Relaxed structures: Im-3m Na(100) on Fm-3m NbC(100)

5 cells of Na(100) on 9 of NbC(100), with [012] along [011]; the film is strained by +1.5% and +1.5% in the plane and −1.5% along its normal. The learned potential PET-MAD placed the film on the substrate, for up to three pairs of terminations. DFT then relaxed up to 6 Å on each side of the interface, with the rest of the substrate held and the rest of the film rigid, and the same atoms of each slab alone.

The interface (C54Na30Nb54), relaxed in r2SCAN+rVV10:
138
Lattice="9.493 0 0 0 9.493 0 0 0 38.4" pbc="T T F"
C 0.004 0 7.285
C 3.168 0 7.285
C 6.332 0 7.285
C 0.004 3.164 7.285
C 3.168 3.164 7.285
C 6.332 3.164 7.285
C 0.004 6.329 7.285
C 3.168 6.329 7.285
C 6.332 6.329 7.285
Nb 1.586 1.585 7.502
Nb 4.75 1.585 7.502
Nb 7.915 1.585 7.502
Nb 1.586 4.749 7.502
Nb 4.75 4.749 7.502
Nb 7.915 4.749 7.502
Nb 1.586 7.913 7.502
Nb 4.75 7.913 7.502
Nb 7.915 7.913 7.502
Nb 0.002 0 9.622
Nb 3.166 0 9.622
Nb 6.331 0 9.622
C 1.584 1.581 9.567
C 4.748 1.581 9.567
C 7.913 1.581 9.567
Nb 0.002 3.164 9.622
Nb 3.166 3.164 9.622
Nb 6.331 3.164 9.622
C 1.584 4.746 9.567
C 4.748 4.746 9.567
C 7.913 4.746 9.567
Nb 0.002 6.328 9.622
Nb 3.166 6.328 9.622
Nb 6.331 6.328 9.622
C 1.584 7.91 9.567
C 4.748 7.91 9.567
C 7.913 7.91 9.567
C 0 0 11.82
C 3.164 0 11.82
C 6.329 0 11.82
Nb 1.582 1.582 11.82
Nb 4.747 1.582 11.82
Nb 7.911 1.582 11.82
C 0 3.164 11.82
C 3.164 3.164 11.82
C 6.329 3.164 11.82
Nb 1.582 4.747 11.82
Nb 4.747 4.747 11.82
Nb 7.911 4.747 11.82
C 0 6.329 11.82
C 3.164 6.329 11.82
C 6.329 6.329 11.82
Nb 1.582 7.911 11.82
Nb 4.747 7.911 11.82
Nb 7.911 7.911 11.82
C 1.57 1.58 14.031
C 4.762 1.579 14.034
C 7.905 1.584 14.035
C 4.741 4.749 14.032
C 7.913 4.73 14.034
C 1.583 4.756 14.038
C 1.589 7.9 14.036
C 4.735 7.909 14.032
C 7.912 7.921 14.035
Nb 3.157 0.012 14.094
Nb 0.004 3.162 14.092
Nb 3.165 3.154 14.092
Nb 6.323 3.171 14.085
Nb 3.169 6.327 14.082
Nb 6.336 6.325 14.094
Nb 9.477 6.331 14.096
Nb 0.005 9.489 14.083
Nb 6.328 9.483 14.089
Nb 1.627 1.606 16.242
Nb 4.671 1.589 16.242
Nb 7.944 1.557 16.245
Nb 1.578 4.685 16.245
Nb 4.759 4.742 16.236
Nb 7.905 4.824 16.25
Nb 4.807 7.909 16.247
Nb 7.883 7.861 16.247
Nb 1.547 7.95 16.244
C 6.33 0.028 16.317
C 9.486 0.002 16.315
C 3.179 3.191 16.317
C 6.344 3.151 16.312
C 9.467 3.164 16.317
C 0.035 6.327 16.326
C 3.153 6.337 16.309
C 6.304 6.316 16.325
C 3.168 9.459 16.313
Nb 6.327 0.022 18.387
Nb 0.002 3.152 18.387
Nb 3.175 3.176 18.393
Nb 6.338 3.165 18.373
Nb 0.022 6.336 18.404
Nb 3.153 6.321 18.367
Nb 6.313 6.318 18.408
Nb 3.153 9.49 18.382
Nb 9.485 9.49 18.391
C 1.569 1.572 18.617
C 4.765 1.589 18.597
C 7.905 1.587 18.559
C 4.742 4.747 18.598
C 7.91 4.731 18.58
C 1.59 4.759 18.626
C 1.59 7.906 18.572
C 4.732 7.907 18.562
C 7.917 7.927 18.62
Na 4.326 7.793 20.987
Na 1.462 1.368 21.136
Na 4.896 1.973 21.097
Na 8.119 4.61 21.054
Na 7.704 8.123 21.108
Na 2.137 4.713 21.213
Na 1.086 7.666 22.6
Na 7.862 1.643 22.931
Na 5.611 5.385 22.961
Na 4.404 9.298 23.722
Na 9.105 4.632 24.723
Na 1.356 0.974 24.984
Na 7.384 8.149 24.966
Na 5.125 2.791 25.154
Na 3.149 6.338 25.165
Na 8.05 1.731 27.122
Na 2.354 3.63 27.122
Na 6.151 5.528 27.122
Na 0.455 7.427 27.122
Na 4.252 9.325 27.122
Na 1.392 0.767 29.172
Na 5.19 2.665 29.172
Na 8.987 4.564 29.172
Na 3.291 6.463 29.172
Na 7.088 8.361 29.172
Na 8.038 1.72 31.23
Na 2.342 3.619 31.23
Na 6.139 5.517 31.23
Na 0.443 7.416 31.23
Na 4.24 9.315 31.23

The strained slab of Im-3m Na(100) alone (Na30), relaxed in r2SCAN+rVV10:
30
Lattice="9.493 0 0 0 9.493 0 0 0 24" pbc="T T F"
Na 1.412 0.819 6.868
Na 5.213 2.722 6.871
Na 9.005 4.619 6.872
Na 3.312 6.509 6.865
Na 7.113 8.425 6.867
Na 8.067 1.774 8.971
Na 2.358 3.67 8.962
Na 6.165 5.575 8.968
Na 0.453 7.468 8.962
Na 4.266 9.363 8.961
Na 1.418 0.823 10.977
Na 5.207 2.722 10.976
Na 9.01 4.625 10.984
Na 3.304 6.523 10.979
Na 7.109 8.422 10.99
Na 8.059 1.779 13.027
Na 2.363 3.677 13.027
Na 6.16 5.576 13.027
Na 0.464 7.474 13.027
Na 4.261 9.373 13.027
Na 1.401 0.814 15.077
Na 5.199 2.713 15.077
Na 8.996 4.612 15.077
Na 3.3 6.51 15.077
Na 7.097 8.409 15.077
Na 8.047 1.768 17.135
Na 2.351 3.666 17.135
Na 6.148 5.565 17.135
Na 0.452 7.464 17.135
Na 4.25 9.362 17.135
